Relaxed crystal structures

Be2AsBr (I-42d), relaxed in r2SCAN:
{"group": "I-42d", "cell": {"a": 5.299, "c": 10.672}, "sites": [["As", "4a", 0, 0, 0], ["Br", "4b", 0, 0, 0.5], ["Be", "8d", 0.2035, 0.25, 0.125]]}

Mg2AsBr (I-42d), relaxed in r2SCAN:
{"group": "I-42d", "cell": {"a": 6.013, "c": 12.577}, "sites": [["As", "4a", 0, 0, 0], ["Br", "4b", 0, 0, 0.5], ["Mg", "8d", 0.2066, 0.25, 0.125]]}

Mg2AsBr (R-3m), relaxed in r2SCAN:
{"group": "R-3m", "cell": {"a": 4.015, "c": 19.647}, "sites": [["As", "3a", 0, 0, 0], ["Br", "3b", 0, 0, 0.5], ["Mg", "6c", 0, 0, 0.2706]]}

Al4AsP3 (P63mc), relaxed in r2SCAN:
{"group": "P6_3mc", "cell": {"a": 7.803, "c": 6.408}, "sites": [["Al", "2b", "1/3", "2/3", 0.995], ["Al", "6c", 0.8366, 0.1634, 0.0068], ["As", "2b", "1/3", "2/3", 0.3782], ["P", "6c", 0.8341, 0.1659, 0.3787]]}

LiAl2AsS2 (Cmc21), relaxed in r2SCAN:
{"group": "Cmc2_1", "cell": {"a": 3.827, "b": 20.51, "c": 6.408}, "sites": [["Li", "4a", 0, 0.4434, 0], ["Al", "4a", 0, 0.1111, -0.0012], ["Al", "4a", 0, 0.7813, -0.0385], ["As", "4a", 0, 0.7805, 0.343], ["S", "4a", 0, 0.1138, 0.3522], ["S", "4a", 0, 0.4414, 0.3879]]}

LiZn2Al2AsS4 (C2), relaxed in r2SCAN:
{"group": "C2", "cell": {"a": 12.063, "b": 5.478, "c": 8.726, "beta": 135.25}, "sites": [["As", "2a", 0, 0, 0], ["Li", "2b", 0, 0.7407, 0.5], ["Al", "4c", 0.1022, 0.2564, 0.9021], ["Zn", "4c", 0.8035, 0.7383, 0.6976], ["S", "4c", 0.2021, 0.006, 0.8118], ["S", "4c", 0.4031, 0.9764, 0.6047]]}

Li2Al3AsS4 (P1), relaxed in r2SCAN:
{"group": "P1", "cell": {"a": 6.622, "b": 6.782, "c": 5.511, "alpha": 65.34, "beta": 65.05, "gamma": 81.72}, "sites": [["As", "1a", 0, 0, 0], ["Al", "1a", 0.2887, 0.8998, 0.1774], ["Al", "1a", 0.6921, 0.0956, 0.3522], ["Al", "1a", 0.8949, 0.6989, 0.9519], ["Li", "1a", 0.09, 0.3192, 0.5203], ["Li", "1a", 0.4923, 0.4946, 0.7543], ["S", "1a", 0.5892, 0.8094, 0.8206], ["S", "1a", 0.4043, 0.1811, 0.2115], ["S", "1a", 0.1824, 0.6088, 0.6084], ["S", "1a", 0.7789, 0.3984, 0.3739]]}

Zn4AlAsS4 (I-4), relaxed in r2SCAN:
{"group": "I-4", "cell": {"a": 8.629, "c": 5.451}, "sites": [["As", "2a", 0, 0, 0], ["Al", "2c", 0, 0.5, 0.25], ["Zn", "8g", 0.1989, 0.0999, 0.2483], ["S", "8g", 0.4055, 0.1924, 0.9936]]}

Zn3BeAlAsS4 (P1), relaxed in r2SCAN:
{"group": "P1", "cell": {"a": 6.58, "b": 6.514, "c": 5.343, "alpha": 65.92, "beta": 65.87, "gamma": 80.13}, "sites": [["As", "1a", 0, 0, 0], ["Al", "1a", 0.3072, 0.897, 0.1455], ["Zn", "1a", 0.6941, 0.103, 0.3561], ["Zn", "1a", 0.8972, 0.6919, 0.9534], ["Zn", "1a", 0.0977, 0.304, 0.5383], ["Be", "1a", 0.4996, 0.498, 0.7418], ["S", "1a", 0.5877, 0.7746, 0.8042], ["S", "1a", 0.4045, 0.2158, 0.1609], ["S", "1a", 0.7739, 0.4059, 0.4255], ["S", "1a", 0.2258, 0.5996, 0.5931]]}

MgZn3AlAsS4 (P1), relaxed in r2SCAN:
{"group": "P1", "cell": {"a": 6.728, "b": 6.747, "c": 5.52, "alpha": 65.94, "beta": 65.65, "gamma": 80.76}, "sites": [["As", "1a", 0, 0, 0], ["Al", "1a", 0.2966, 0.9009, 0.1526], ["Zn", "1a", 0.702, 0.0932, 0.3578], ["Zn", "1a", 0.903, 0.7, 0.9488], ["Zn", "1a", 0.0886, 0.294, 0.546], ["Mg", "1a", 0.4966, 0.4974, 0.7469], ["S", "1a", 0.5899, 0.8019, 0.8207], ["S", "1a", 0.3976, 0.1845, 0.2092], ["S", "1a", 0.8004, 0.3986, 0.3855], ["S", "1a", 0.1942, 0.6044, 0.578]]}

Zn3AlAsS3 (Pmn21), relaxed in r2SCAN:
{"group": "Pmn2_1", "cell": {"a": 7.731, "b": 6.647, "c": 6.353}, "sites": [["Zn", "2a", 0, 0.1641, 0], ["Zn", "4b", 0.2507, 0.3311, 0.4984], ["Al", "2a", 0, 0.8365, 0.5073], ["As", "2a", 0, 0.8307, 0.1326], ["S", "2a", 0, 0.1653, 0.6244], ["S", "4b", 0.257, 0.3323, 0.1234]]}

LiZn5BeAl3As2S8 (P1), relaxed in r2SCAN:
{"group": "P1", "cell": {"a": 8.577, "b": 8.48, "c": 5.409, "alpha": 89.85, "beta": 89.97, "gamma": 90.13}, "sites": [["As", "1a", 0, 0, 0], ["As", "1a", 0.5007, 0.4976, 0.5217], ["Al", "1a", 0.1996, 0.104, 0.2608], ["Al", "1a", 0.8012, 0.8951, 0.2585], ["Al", "1a", 0.7063, 0.5973, 0.7652], ["Zn", "1a", 0.1049, 0.7947, 0.7531], ["Zn", "1a", 0.8984, 0.2008, 0.738], ["Zn", "1a", 0.2955, 0.3976, 0.772], ["Zn", "1a", 0.6002, 0.2986, 0.2567], ["Zn", "1a", 0.3917, 0.6942, 0.2602], ["Li", "1a", 0.4979, -0.0022, 0.7557], ["Be", "1a", 0.0023, 0.4956, 0.2421], ["S", "1a", 0.9027, 0.6832, 0.4915], ["S", "1a", 0.0936, 0.3136, 0.4827], ["S", "1a", 0.8156, 0.4075, 0.0105], ["S", "1a", 0.182, 0.5913, 0.0212], ["S", "1a", 0.3943, 0.1946, 0.0193], ["S", "1a", 0.6098, 0.7935, 0.0115], ["S", "1a", 0.2952, 0.9043, 0.496], ["S", "1a", 0.7015, 0.0895, 0.4933]]}

Zn3BeAlAsS4 (C2), relaxed in r2SCAN:
{"group": "C2", "cell": {"a": 19.242, "b": 5.318, "c": 7.596, "beta": 101.09}, "sites": [["Zn", "4c", 0.1046, 0, 0.2945], ["Zn", "4c", 0.1063, 0.9972, 0.8083], ["Zn", "4c", 0.2021, 0.4809, 0.6059], ["Be", "4c", 0.2026, 0.4849, 0.0962], ["Al", "2a", 0, 0.506, 0], ["Al", "2b", 0, 0.5095, 0.5], ["As", "4c", 0.0012, 0.2436, 0.751], ["S", "4c", 0.1029, 0.7439, 0.5504], ["S", "4c", 0.1081, 0.7201, 0.0523], ["S", "4c", 0.2041, 0.2644, 0.3357], ["S", "4c", 0.2097, 0.2399, 0.87]]}

Zn3BeAlAsS4 (P21), relaxed in r2SCAN:
{"group": "P2_1", "cell": {"a": 9.988, "b": 6.204, "c": 6.504, "beta": 108.99}, "sites": [["Zn", "2a", -0.0039, 0.009, 0.3333], ["Al", "2a", 0.3902, -0.013, 0.5278], ["Zn", "2a", 0.8093, -0.0004, 0.7462], ["Be", "2a", 0.1988, 0.0087, 0.9299], ["Zn", "2a", 0.5993, 0, 0.1257], ["S", "2a", 0.9813, 0.3876, 0.315], ["As", "2a", 0.3967, 0.3709, 0.5285], ["S", "2a", 0.8066, 0.384, 0.7603], ["S", "2a", 0.1974, 0.3525, 0.9266], ["S", "2a", 0.6182, 0.3832, 0.1346]]}

Zn4AlAsS4 (Cmc21), relaxed in r2SCAN:
{"group": "Cmc2_1", "cell": {"a": 3.866, "b": 33.206, "c": 6.313}, "sites": [["Zn", "4a", 0, 0.0667, 0.0028], ["Zn", "4a", 0, 0.2659, 0], ["Zn", "4a", 0, 0.4674, 0.01], ["Zn", "4a", 0, 0.667, -0.0103], ["Al", "4a", 0, 0.8682, -0.0026], ["S", "4a", 0, 0.0648, 0.3801], ["S", "4a", 0, 0.2671, 0.3719], ["S", "4a", 0, 0.4667, 0.3823], ["As", "4a", 0, 0.6652, 0.3688], ["S", "4a", 0, 0.8689, 0.3616]]}
